Relaxed structures from a DFT study of interstitial H near the interface of nitrided SiO2 on the polar faces of 4H-SiC

They can include metastable forms and reference structures, such as a clean host or a free molecule. Learned potentials proposed many of the starting structures, and made any amorphous part.

A periodic cell (C83H4N13O62Si122, net moment 1 μB), relaxed in HSE06:
284
Lattice="11.0972 0 0 -0.4268 11.089 0 -0.4669 -0.38 26.8402" pbc="T T T"
C 7.982 0.711 0.576
C 2.031 2.068 0.729
C 3.275 7.298 0.737
C 0.168 7.952 0.692
C 10.127 2.944 0.833
C 1.205 5.071 0.895
N 8.363 8.805 0.922
N 5.391 9.583 0.915
N 10.538 10.98 0.933
N 5.002 1.391 0.96
N 7.096 3.615 1.024
N 4.189 4.306 0.989
N 9.221 5.833 1.023
C 6.3 6.6 1.022
N 2.441 10.258 0.972
Si 9.723 1.141 1.344
Si 10.032 9.302 1.332
Si 7.09 10.022 1.293
Si 1.572 0.335 1.391
Si 6.676 1.917 1.389
Si 3.76 2.608 1.389
Si 5.845 4.815 1.428
Si 8.028 7.101 1.442
Si 5.002 7.882 1.355
Si 1.975 8.559 1.352
Si 4.129 10.774 1.402
Si 0.764 3.341 1.45
Si 8.766 4.139 1.47
Si 2.938 5.528 1.461
Si -0.179 6.258 1.489
C 9.675 1.145 3.242
C 10.115 9.254 3.239
C 7.118 10.043 3.216
C 1.57 0.394 3.276
C 6.702 1.867 3.274
C 3.705 2.61 3.281
C 0.741 3.346 3.316
C 8.826 4.101 3.329
C 5.846 4.842 3.318
C 2.873 5.577 3.324
C -0.132 6.301 3.338
C 7.98 7.076 3.319
C 4.962 7.808 3.264
C 1.973 8.512 3.251
C 4.127 10.752 3.284
Si 6.265 0.154 3.907
Si 3.278 0.89 3.916
Si 0.291 1.619 3.907
Si 8.399 2.366 3.915
Si 5.42 3.109 3.917
Si 2.447 3.844 3.936
Si 10.541 4.574 3.944
Si 7.545 5.344 3.942
Si 4.576 6.079 3.93
Si 1.58 6.8 3.928
Si 9.684 7.554 3.935
Si 6.685 8.313 3.892
Si 3.686 9.029 3.904
Si 0.71 9.754 3.896
Si 8.827 10.5 3.872
C 6.267 0.151 5.804
C 3.282 0.89 5.806
C 0.292 1.621 5.796
C 8.405 2.364 5.803
C 5.425 3.107 5.806
C 2.44 3.848 5.816
C 10.543 4.583 5.82
C 7.55 5.338 5.821
C 4.573 6.077 5.815
C 1.58 6.805 5.816
C 9.684 7.552 5.816
C 6.687 8.297 5.795
C 3.695 9.023 5.803
C 0.718 9.751 5.791
C 8.828 10.493 5.774
Si 1.574 0.385 6.412
Si 9.682 1.123 6.408
Si 6.699 1.874 6.43
Si 3.722 2.616 6.425
Si 0.73 3.349 6.422
Si 8.826 4.098 6.419
Si 5.845 4.838 6.435
Si 2.869 5.577 6.428
Si -0.134 6.318 6.426
Si 7.972 7.064 6.433
Si 4.984 7.799 6.433
Si 1.996 8.528 6.44
Si 10.11 9.273 6.428
Si 7.121 10.013 6.423
Si 4.131 10.746 6.431
C 1.578 0.379 8.29
C 9.684 1.117 8.285
C 6.701 1.877 8.318
C 3.729 2.618 8.301
C 0.731 3.35 8.302
C 8.822 4.103 8.29
C 5.843 4.835 8.322
C 2.873 5.577 8.305
C -0.138 6.323 8.3
C 7.976 7.059 8.324
C 4.986 7.792 8.322
C 1.998 8.525 8.335
C 10.114 9.275 8.319
C 7.122 10.009 8.315
C 4.134 10.742 8.325
Si -0.122 -0.091 8.944
Si 7.982 0.643 8.943
Si 4.993 1.381 8.947
Si 2.031 2.092 8.894
Si 10.087 2.851 8.873
Si 7.127 3.607 8.944
Si 1.159 5.11 8.898
Si 9.263 5.818 8.941
Si 8.407 8.786 8.949
Si 4.14 4.342 8.956
Si 6.267 6.561 8.953
Si 3.283 7.293 8.965
Si 0.285 8.036 8.962
Si 5.415 9.509 8.955
Si 2.424 10.25 8.963
C 10.081 2.849 10.72
C -0.113 -0.083 10.846
C 7.985 0.647 10.837
C 4.99 1.381 10.839
C 2.043 2.081 10.752
C 7.136 3.611 10.836
C 1.162 5.122 10.756
C 9.269 5.814 10.841
C 6.273 6.558 10.846
C 8.412 8.793 10.84
C 4.145 4.343 10.862
C 3.277 7.284 10.868
C 0.275 8.031 10.867
C 5.411 9.497 10.852
C 2.419 10.243 10.87
Si 0.729 3.348 11.146
Si 9.706 1.158 11.442
Si 6.697 1.887 11.443
Si 8.863 4.077 11.443
Si 7.988 7.061 11.441
Si 1.586 0.409 11.506
Si 3.702 2.615 11.464
Si 5.864 4.836 11.483
Si 2.842 5.554 11.493
Si -0.123 6.289 11.494
Si 4.984 7.764 11.497
Si 1.982 8.509 11.489
Si 10.115 9.295 11.481
Si 7.117 10.013 11.458
Si 4.137 10.74 11.462
C 0.732 3.341 12.869
C 9.726 1.184 13.34
C 6.683 1.898 13.311
C 8 7.073 13.305
C 7.109 10.022 13.342
C 4.136 10.725 13.348
C 3.686 2.627 13.37
C 8.903 4.062 13.359
C 5.906 4.844 13.398
C 2.823 5.514 13.426
C -0.129 6.265 13.445
C 4.968 7.732 13.417
C 1.968 8.498 13.371
C 10.112 9.328 13.39
C 1.589 0.431 13.489
Si 6.256 0.173 13.941
Si 0.357 1.854 13.892
Si 8.405 2.37 13.928
Si 2.209 3.749 13.883
Si -0.374 4.395 13.897
Si 7.667 5.345 13.925
Si 3.685 8.996 13.924
Si 8.802 10.568 13.949
Si 3.332 0.901 13.995
Si 5.42 3.139 13.988
Si 9.68 7.597 13.958
Si 6.699 8.277 13.97
Si 4.549 5.971 14.055
Si 1.568 6.747 14.078
Si 0.72 9.757 14.067
C 0.734 3.312 15.182
O 7.972 5.469 15.536
H 6.713 8.273 15.45
O 3.494 8.957 15.545
O 3.635 0.978 15.616
O 8.384 2.202 15.567
O 8.547 10.752 15.583
N 6.301 0.42 15.682
N 5.373 3.11 15.748
O 4.539 5.675 15.693
N 9.519 7.794 15.672
N 0.748 9.443 15.811
N 1.643 6.814 15.853
Si 7.917 0.767 16.193
Si 5.052 1.468 16.273
H 0.719 3.284 16.27
Si 2.142 8.454 16.283
Si 9.001 6.338 16.43
Si 5.009 4.498 16.729
O 10.372 5.463 16.702
Si -0.6 8.789 16.696
Si 0.63 6.271 17.166
O 6.117 5.194 17.698
O 8.22 6.791 17.74
O 0.052 7.695 17.716
O 7.907 0.88 17.773
O 3.933 3.922 17.84
O 2.609 8.454 17.808
O 9.814 9.711 17.833
O 4.886 1.493 17.883
Si 6.878 6.359 18.511
O 1.207 5.674 18.582
Si 4.004 2.567 18.737
O 5.97 7.683 18.718
O 0.282 0.675 18.873
O 2.517 1.998 18.99
Si 10.028 10.477 19.234
Si 7.631 0.381 19.274
Si 2.483 8.87 19.345
O 6.029 10.348 19.322
O 2.08 10.433 19.376
Si 1.731 0.747 19.597
O 9.001 -0.277 19.769
Si 5.546 8.851 19.756
O 7.451 5.799 19.907
O 10.167 6.17 20.014
Si 0.702 6.391 19.989
O 3.955 8.784 19.995
O 1.439 7.854 20.063
O 7.439 1.716 20.159
O 4.689 2.729 20.178
O -0.371 9.823 20.584
Si 8.838 5.511 20.684
O 8.9 3.891 20.864
O 1.447 0.852 21.202
O 6.241 8.492 21.165
Si 7.909 2.703 21.361
O 1.167 5.722 21.391
Si 5.115 2.514 21.712
O 6.511 3.32 21.934
Si 0.222 10.673 21.857
O 8.691 6.197 22.129
O 5.459 0.99 22.165
O 7.601 10.505 22.154
O 8.679 1.879 22.527
Si 6.676 9.245 22.509
O 3.865 2.943 22.625
O 10.538 0.064 22.792
O 1.257 9.889 22.831
Si 8.988 0.368 23.024
Si 1.275 5.759 22.996
O 6.335 5.896 23.293
Si 7.766 6.652 23.339
O 5.395 9.77 23.335
O 1.723 4.274 23.419
O 7.539 8.234 23.392
O 2.399 6.804 23.505
Si 5.311 0.192 23.567
O -0.093 6.134 23.771
O 3.752 0.159 23.89
Si 3.085 3.564 23.883
Si 2.066 10.299 24.184
O 4.122 4.649 24.459
Si 5.33 5.694 24.546
O 8.625 0.03 24.582
O 8.547 6.355 24.728
O 6.146 0.867 24.799
O 4.66 7.158 24.816
Si 3.06 7.433 24.834
O 2.643 8.98 24.9
O 2.604 2.511 25.011
Si 10.088 6.022 25.099
O 1.551 0.083 25.165
O -0.066 2.106 25.242
O 8.273 2.367 25.383
Si 7.602 0.868 25.54
O 10 4.445 25.493
Si 1.425 1.617 25.691
O 6.26 5.082 25.716
H 7.194 5.321 25.67
Si 9.743 2.887 25.857
O -0.412 7.153 26.133
O 2.525 6.694 26.178
H 0.787 4.698 26.646

A periodic cell (C83H4N13O62Si122, charge -1), relaxed in HSE06:
284
Lattice="11.0972 0 0 -0.4268 11.089 0 -0.4669 -0.38 26.8402" pbc="T T T"
C 8.011 0.727 0.587
C 2.056 2.078 0.728
C 0.223 7.973 0.718
C 10.156 2.962 0.841
Si 5.898 4.88 0.821
C 6.391 6.761 0.837
C 3.32 7.314 0.771
N 4.167 4.324 0.948
C 1.231 5.095 0.915
N 8.416 8.85 0.942
N 5.424 9.626 0.93
N 10.576 11.005 0.945
N 5.035 1.428 0.961
N 7.171 3.617 0.988
N 2.479 10.28 0.984
N 9.263 5.866 1.051
Si 10.077 9.329 1.343
Si 7.128 10.051 1.307
Si 1.607 0.355 1.404
Si 9.754 1.164 1.35
Si 6.714 1.958 1.39
Si 3.786 2.648 1.38
Si 5.052 7.921 1.391
Si 2.02 8.578 1.373
Si 4.166 10.812 1.41
Si 0.792 3.36 1.451
Si 8.795 4.167 1.472
Si 2.973 5.54 1.477
Si -0.145 6.28 1.512
Si 8.073 7.145 1.471
C 9.704 1.167 3.25
C 7.147 10.071 3.23
C 1.603 0.418 3.288
C 6.732 1.9 3.272
C 3.732 2.641 3.275
C 0.768 3.367 3.321
C 8.855 4.126 3.333
C 5.881 4.891 3.258
C 2.904 5.599 3.336
C 8.014 7.106 3.333
C 4.995 7.837 3.277
C 2.008 8.537 3.269
C 10.152 9.277 3.253
C 4.158 10.782 3.293
C -0.098 6.326 3.359
Si 6.294 0.191 3.906
Si 3.313 0.925 3.914
Si 0.32 1.642 3.909
Si 8.424 2.396 3.91
Si 5.46 3.192 3.866
Si 2.477 3.869 3.934
Si 10.564 4.596 3.946
Si 7.535 5.361 3.909
Si 4.636 6.078 3.899
Si 1.617 6.82 3.936
Si 9.712 7.575 3.944
Si 6.715 8.336 3.898
Si 3.722 9.054 3.91
Si 0.743 9.778 3.905
Si 8.857 10.522 3.876
C 6.291 0.175 5.807
C 3.306 0.915 5.81
C 0.315 1.642 5.801
C 8.428 2.386 5.805
C 5.448 3.134 5.788
C 2.463 3.869 5.819
C 10.567 4.603 5.826
C 7.577 5.362 5.815
C 4.595 6.102 5.811
C 1.604 6.828 5.826
C 9.709 7.574 5.827
C 6.711 8.32 5.803
C 3.72 9.047 5.811
C 0.743 9.774 5.802
C 8.852 10.514 5.782
Si 1.598 0.408 6.411
Si 9.703 1.146 6.406
Si 6.716 1.904 6.417
Si 3.752 2.642 6.414
Si 0.753 3.371 6.421
Si 8.845 4.124 6.411
Si 5.868 4.861 6.414
Si 2.898 5.6 6.422
Si -0.11 6.338 6.426
Si 7.994 7.079 6.428
Si 5.006 7.815 6.427
Si 2.021 8.549 6.442
Si 10.133 9.294 6.429
Si 7.142 10.034 6.421
Si 4.155 10.77 6.428
C 1.596 0.397 8.294
C 9.701 1.136 8.287
C 6.717 1.897 8.316
C 3.747 2.637 8.3
C 0.748 3.368 8.307
C 8.839 4.121 8.291
C 5.86 4.854 8.318
C 2.89 5.594 8.308
C -0.121 6.34 8.305
C 7.993 7.076 8.327
C 5.003 7.809 8.325
C 2.015 8.542 8.341
C 10.131 9.293 8.324
C 7.138 10.027 8.318
C 4.151 10.761 8.327
Si -0.106 -0.073 8.942
Si 7.996 0.663 8.937
Si 5.009 1.4 8.942
Si 2.049 2.111 8.89
Si 10.102 2.87 8.871
Si 7.141 3.626 8.937
Si 4.158 4.36 8.949
Si 1.176 5.127 8.896
Si 9.277 5.834 8.939
Si 6.282 6.576 8.947
Si 8.422 8.802 8.945
Si 3.299 7.309 8.963
Si 0.301 8.052 8.961
Si 5.43 9.525 8.951
Si 2.44 10.267 8.961
C 10.09 2.862 10.723
C -0.104 -0.07 10.848
C 7.995 0.661 10.836
C 5 1.393 10.839
C 2.053 2.094 10.753
C 7.145 3.625 10.836
C 1.172 5.135 10.76
C 9.278 5.826 10.844
C 6.282 6.571 10.848
C 8.422 8.805 10.841
C 4.154 4.357 10.861
C 3.286 7.297 10.872
C 0.285 8.044 10.871
C 5.421 9.509 10.853
C 2.428 10.255 10.872
Si 0.738 3.361 11.144
Si 9.714 1.171 11.439
Si 6.707 1.9 11.438
Si 8.871 4.089 11.443
Si 7.996 7.073 11.438
Si 1.594 0.421 11.501
Si 3.711 2.628 11.458
Si 5.871 4.848 11.479
Si 2.851 5.566 11.492
Si -0.116 6.302 11.493
Si 4.992 7.776 11.496
Si 1.99 8.521 11.489
Si 10.123 9.306 11.479
Si 7.127 10.025 11.451
Si 4.146 10.75 11.457
C 0.735 3.351 12.869
C 9.73 1.193 13.342
C 6.688 1.905 13.308
C 8 7.081 13.305
C 7.115 10.03 13.337
C 4.139 10.729 13.345
C 3.689 2.635 13.366
C 8.904 4.071 13.368
C 5.907 4.851 13.396
C 2.826 5.523 13.43
C -0.13 6.273 13.448
C 4.97 7.741 13.423
C 1.967 8.505 13.377
C 10.113 9.333 13.392
C 1.59 0.437 13.488
Si 6.259 0.178 13.929
Si 0.361 1.862 13.891
Si 8.408 2.376 13.932
Si 2.213 3.757 13.881
Si -0.371 4.404 13.899
Si 7.663 5.354 13.924
Si 3.684 9.002 13.93
Si 8.806 10.575 13.945
Si 3.332 0.907 13.982
Si 5.424 3.144 13.982
Si 9.675 7.604 13.963
Si 6.701 8.287 13.968
Si 4.552 5.977 14.058
Si 1.565 6.751 14.08
Si 0.718 9.763 14.069
C 0.74 3.321 15.182
H 6.716 8.29 15.449
O 7.937 5.484 15.54
O 3.629 0.977 15.602
O 8.382 2.197 15.574
O 3.479 8.955 15.553
O 8.552 10.752 15.582
N 6.3 0.414 15.67
N 5.375 3.103 15.743
O 4.542 5.67 15.698
N 9.49 7.804 15.678
N 0.731 9.442 15.817
N 1.619 6.808 15.86
Si 7.914 0.759 16.19
Si 5.049 1.459 16.254
H 0.726 3.292 16.27
Si 2.123 8.447 16.283
Si 8.966 6.348 16.436
Si 5.001 4.484 16.73
O 10.336 5.466 16.689
Si -0.624 8.798 16.702
Si 0.591 6.27 17.167
O 6.1 5.163 17.721
O 0.013 7.693 17.718
O 7.89 0.844 17.773
O 3.906 3.894 17.817
O 8.189 6.775 17.761
O 2.58 8.424 17.81
O 9.796 9.716 17.847
O 4.861 1.461 17.857
Si 6.849 6.336 18.539
O 1.122 5.662 18.597
Si 3.966 2.529 18.703
O 5.917 7.648 18.724
O 0.217 0.686 18.905
O 2.473 1.97 18.949
Si 7.581 0.342 19.267
Si 2.423 8.852 19.343
O 5.982 10.307 19.305
O 2.014 10.414 19.342
Si 9.983 10.47 19.261
Si 1.685 0.735 19.592
Si 5.487 8.819 19.761
O 8.517 10.774 19.788
O 7.406 5.795 19.947
Si 0.626 6.38 20.01
O 3.893 8.771 19.996
O 7.364 1.672 20.145
O 4.664 2.655 20.132
O 10.091 6.14 20.104
O 1.363 7.849 20.053
O -0.405 9.825 20.607
Si 8.758 5.463 20.773
O 8.799 3.832 20.903
O 1.441 0.835 21.2
O 6.165 8.45 21.168
Si 7.805 2.636 21.38
O 1.143 5.723 21.388
Si 5.019 2.404 21.68
O 6.393 3.244 21.936
Si 0.212 10.669 21.878
O 5.436 0.902 22.153
O 8.575 6.069 22.247
O 7.665 10.289 22.226
O 8.554 1.754 22.514
O 3.656 2.701 22.48
Si 6.614 9.119 22.552
O 10.53 0.08 22.804
O 1.252 9.884 22.843
Si 8.96 0.277 23.047
Si 1.213 5.702 22.998
O 1.543 4.155 23.32
O 5.364 9.727 23.362
Si 7.711 6.475 23.536
O 2.344 6.717 23.537
O 7.278 8.008 23.461
Si 5.306 0.154 23.589
Si 2.924 3.433 23.713
O 6.449 5.499 23.692
O -0.131 6.128 23.778
O 3.751 0.131 23.937
O 3.96 4.593 24.031
Si 2.075 10.251 24.207
O 8.621 -0.02 24.613
Si 5.177 5.389 24.677
O 6.165 0.847 24.79
O 4.643 6.949 24.803
Si 3.067 7.345 24.833
O 2.547 2.457 24.941
O 8.605 6.442 24.865
O 2.691 8.911 24.853
O 1.553 0.02 25.198
Si 10.119 6.026 25.158
O -0.081 2.05 25.25
O 8.3 2.347 25.366
O 10.042 4.432 25.497
Si 7.616 0.861 25.555
Si 1.412 1.57 25.697
Si 9.756 2.88 25.864
O 5.538 4.554 25.974
O 2.544 6.683 26.218
O -0.317 7.15 26.163
H 6.041 6.648 26.626
H 0.818 4.723 26.668

A periodic cell (C83H3N13O62Si122), relaxed in r2SCAN:
283
Lattice="11.0972 0 0 -0.4268 11.089 0 -0.4669 -0.38 26.8402" pbc="T T T"
C 7.991 0.686 0.566
Si 5.905 4.797 0.58
C 2.039 2.051 0.701
C 3.296 7.277 0.747
C 0.2 7.944 0.7
C 10.137 2.935 0.817
N 5.023 1.373 0.925
N 4.215 4.281 0.877
C 1.233 5.06 0.883
N 8.368 8.769 0.922
N 5.417 9.541 0.911
N 10.549 10.967 0.915
N 7.12 3.579 0.966
N 9.249 5.823 1.028
N 2.463 10.245 0.954
C 6.298 6.482 1.196
Si 9.736 1.133 1.327
Si 3.78 2.599 1.332
Si 10.047 9.287 1.321
Si 7.109 10.001 1.285
Si 1.588 0.326 1.371
Si 6.694 1.9 1.365
Si 0.778 3.332 1.427
Si 8.779 4.133 1.45
Si 2.979 5.507 1.437
Si 5.017 7.846 1.394
Si 2 8.551 1.351
Si 4.15 10.754 1.379
Si -0.148 6.25 1.484
Si 8.053 7.064 1.471
C 9.695 1.153 3.231
C 6.725 1.885 3.248
C 3.73 2.635 3.234
C 1.998 8.522 3.25
C 10.141 9.266 3.233
C 7.139 10.054 3.213
C 1.594 0.404 3.259
C 0.762 3.352 3.298
C 8.843 4.111 3.313
C 2.909 5.581 3.302
C -0.104 6.308 3.334
C 8.024 7.104 3.344
C 4.976 7.843 3.292
C 4.149 10.768 3.266
C 5.895 4.942 3.387
Si 5.449 3.152 3.842
Si 6.285 0.172 3.894
Si 3.304 0.912 3.89
Si 0.313 1.627 3.895
Si 8.42 2.379 3.903
Si 2.471 3.856 3.917
Si 10.564 4.58 3.932
Si 7.595 5.38 3.939
Si 4.592 6.122 3.925
Si 1.609 6.806 3.917
Si 9.725 7.574 3.942
Si 6.713 8.331 3.906
Si 3.701 9.059 3.911
Si 0.734 9.768 3.89
Si 8.849 10.511 3.868
C 6.286 0.17 5.794
C 3.304 0.912 5.788
C 0.312 1.634 5.787
C 8.426 2.379 5.794
C 5.448 3.14 5.766
C 2.459 3.863 5.801
C 10.564 4.595 5.812
C 7.582 5.357 5.827
C 4.587 6.099 5.82
C 1.603 6.818 5.809
C 9.712 7.568 5.822
C 6.708 8.314 5.805
C 3.712 9.046 5.808
C 0.739 9.768 5.788
C 8.848 10.507 5.773
Si 1.596 0.402 6.406
Si 9.703 1.137 6.405
Si 6.718 1.896 6.413
Si 3.744 2.637 6.406
Si 0.75 3.361 6.416
Si 8.85 4.111 6.421
Si 5.868 4.861 6.424
Si 2.886 5.591 6.429
Si -0.111 6.329 6.427
Si 7.998 7.082 6.439
Si 5.001 7.82 6.438
Si 2.014 8.543 6.441
Si 10.133 9.29 6.431
Si 7.14 10.032 6.425
Si 4.15 10.768 6.428
C 1.596 0.394 8.288
C 9.701 1.133 8.285
C 6.715 1.895 8.309
C 3.748 2.635 8.291
C 0.748 3.364 8.299
C 8.841 4.116 8.293
C 5.86 4.851 8.317
C 2.887 5.589 8.308
C -0.121 6.334 8.303
C 7.994 7.074 8.33
C 5.001 7.808 8.327
C 2.013 8.538 8.337
C 10.13 9.29 8.323
C 7.137 10.026 8.317
C 4.149 10.76 8.323
Si -0.105 -0.076 8.947
Si 7.996 0.66 8.943
Si 5.009 1.398 8.946
Si 2.048 2.108 8.893
Si 10.106 2.865 8.88
Si 7.142 3.623 8.945
Si 1.174 5.121 8.905
Si 9.279 5.831 8.948
Si 4.157 4.356 8.955
Si 6.283 6.575 8.956
Si 3.297 7.307 8.97
Si 0.301 8.048 8.967
Si 8.423 8.802 8.955
Si 5.43 9.525 8.959
Si 2.439 10.264 8.964
C 10.095 2.861 10.731
C 7.997 0.661 10.841
C 5.002 1.393 10.842
C 2.054 2.095 10.757
C 7.147 3.623 10.841
C 1.173 5.131 10.767
C 8.424 8.805 10.848
C -0.102 -0.07 10.852
C 4.156 4.355 10.864
C 9.28 5.825 10.85
C 6.283 6.57 10.853
C 3.287 7.296 10.877
C 0.287 8.043 10.876
C 5.423 9.51 10.858
C 2.431 10.255 10.875
Si 0.741 3.359 11.167
Si 1.597 0.42 11.511
Si 9.717 1.17 11.453
Si 6.709 1.899 11.453
Si 3.713 2.627 11.47
Si 8.873 4.088 11.455
Si 5.873 4.847 11.49
Si 2.853 5.565 11.502
Si -0.114 6.301 11.505
Si 7.998 7.073 11.453
Si 4.994 7.776 11.507
Si 1.992 8.521 11.501
Si 10.126 9.306 11.492
Si 7.129 10.025 11.467
Si 4.148 10.751 11.47
C 0.74 3.351 12.892
C 6.692 1.905 13.321
C 8.003 7.08 13.318
C 9.731 1.194 13.354
C 3.694 2.634 13.378
C 8.906 4.072 13.379
C 5.909 4.852 13.405
C 2.831 5.525 13.439
C 4.974 7.744 13.431
C 1.974 8.509 13.386
C 10.118 9.335 13.404
C 7.119 10.03 13.353
C 4.144 10.733 13.358
C 1.595 0.438 13.5
C -0.124 6.276 13.46
Si 0.365 1.861 13.916
Si 8.411 2.379 13.949
Si 2.22 3.758 13.904
Si -0.368 4.406 13.921
Si 7.664 5.353 13.941
Si 3.69 9.006 13.943
Si 6.263 0.178 13.951
Si 3.337 0.907 14.003
Si 5.428 3.146 13.998
Si 9.68 7.606 13.977
Si 6.704 8.286 13.987
Si 8.811 10.575 13.964
Si 4.556 5.982 14.069
Si 1.573 6.755 14.093
Si 0.724 9.766 14.086
C 0.745 3.323 15.214
H 6.715 8.284 15.468
O 3.632 0.978 15.626
O 8.387 2.204 15.591
O 7.938 5.481 15.558
O 3.492 8.966 15.567
O 8.56 10.755 15.602
N 6.305 0.415 15.694
O 4.546 5.686 15.709
N 9.498 7.805 15.69
N 5.38 3.109 15.759
N 0.741 9.45 15.837
N 1.635 6.817 15.87
Si 7.921 0.764 16.216
Si 5.054 1.463 16.282
H 0.732 3.297 16.303
Si 2.14 8.457 16.307
Si 8.973 6.349 16.452
Si 5.004 4.495 16.741
O 10.347 5.469 16.704
Si -0.62 8.801 16.717
Si 0.608 6.273 17.176
O 6.106 5.175 17.729
O 0.029 7.7 17.733
O 7.896 0.864 17.798
O 3.902 3.912 17.825
O 8.202 6.788 17.775
O 2.608 8.427 17.832
O 4.875 1.478 17.889
O 9.771 9.713 17.852
Si 6.851 6.354 18.541
O 1.155 5.667 18.6
Si 3.979 2.557 18.727
O 5.925 7.674 18.718
O 0.247 0.676 18.895
O 2.491 1.992 18.993
Si 7.597 0.372 19.302
Si 9.993 10.474 19.257
Si 2.452 8.861 19.366
O 6 10.332 19.35
O 2.051 10.427 19.362
Si 1.705 0.741 19.605
O 8.972 -0.271 19.814
Si 5.511 8.831 19.777
O 7.401 5.811 19.953
Si 0.644 6.393 20.003
O 3.919 8.779 20.034
O 10.105 6.174 20.067
O 1.392 7.855 20.077
O 7.385 1.712 20.174
O 4.69 2.722 20.152
O -0.396 9.801 20.592
Si 8.776 5.511 20.754
O 8.827 3.884 20.929
O 1.436 0.828 21.216
O 6.211 8.434 21.174
Si 7.842 2.68 21.403
O 1.137 5.707 21.381
Si 5.049 2.45 21.694
Si 0.208 10.645 21.866
O 6.429 3.27 21.984
O 5.422 0.926 22.137
O 8.615 6.174 22.209
O 7.591 10.398 22.194
O 8.615 1.813 22.538
O 3.71 2.787 22.526
Si 6.617 9.167 22.541
O 10.522 0.038 22.8
O 1.248 9.847 22.828
Si 8.963 0.307 23.032
Si 1.206 5.721 22.987
O 5.326 9.724 23.332
O 1.556 4.188 23.358
O 6.377 5.675 23.499
Si 7.72 6.57 23.473
O 2.34 6.75 23.515
O 7.374 8.132 23.481
Si 5.279 0.157 23.559
Si 2.94 3.478 23.755
O -0.151 6.137 23.755
O 3.723 0.145 23.914
O 3.95 4.642 24.172
Si 2.053 10.254 24.188
O 8.621 -0.018 24.599
Si 5.203 5.535 24.585
O 6.138 0.838 24.777
O 8.551 6.391 24.836
O 4.637 7.056 24.82
Si 3.04 7.378 24.824
O 2.655 8.936 24.891
O 2.548 2.466 24.956
Si 10.082 6.011 25.119
O 1.519 0.022 25.17
O -0.105 2.044 25.219
O 8.256 2.345 25.367
Si 7.594 0.841 25.53
O 10.023 4.419 25.477
Si 1.391 1.568 25.666
Si 9.728 2.867 25.835
O 5.777 4.744 25.854
O -0.349 7.134 26.129
O 2.518 6.649 26.182
H 0.813 4.692 26.633
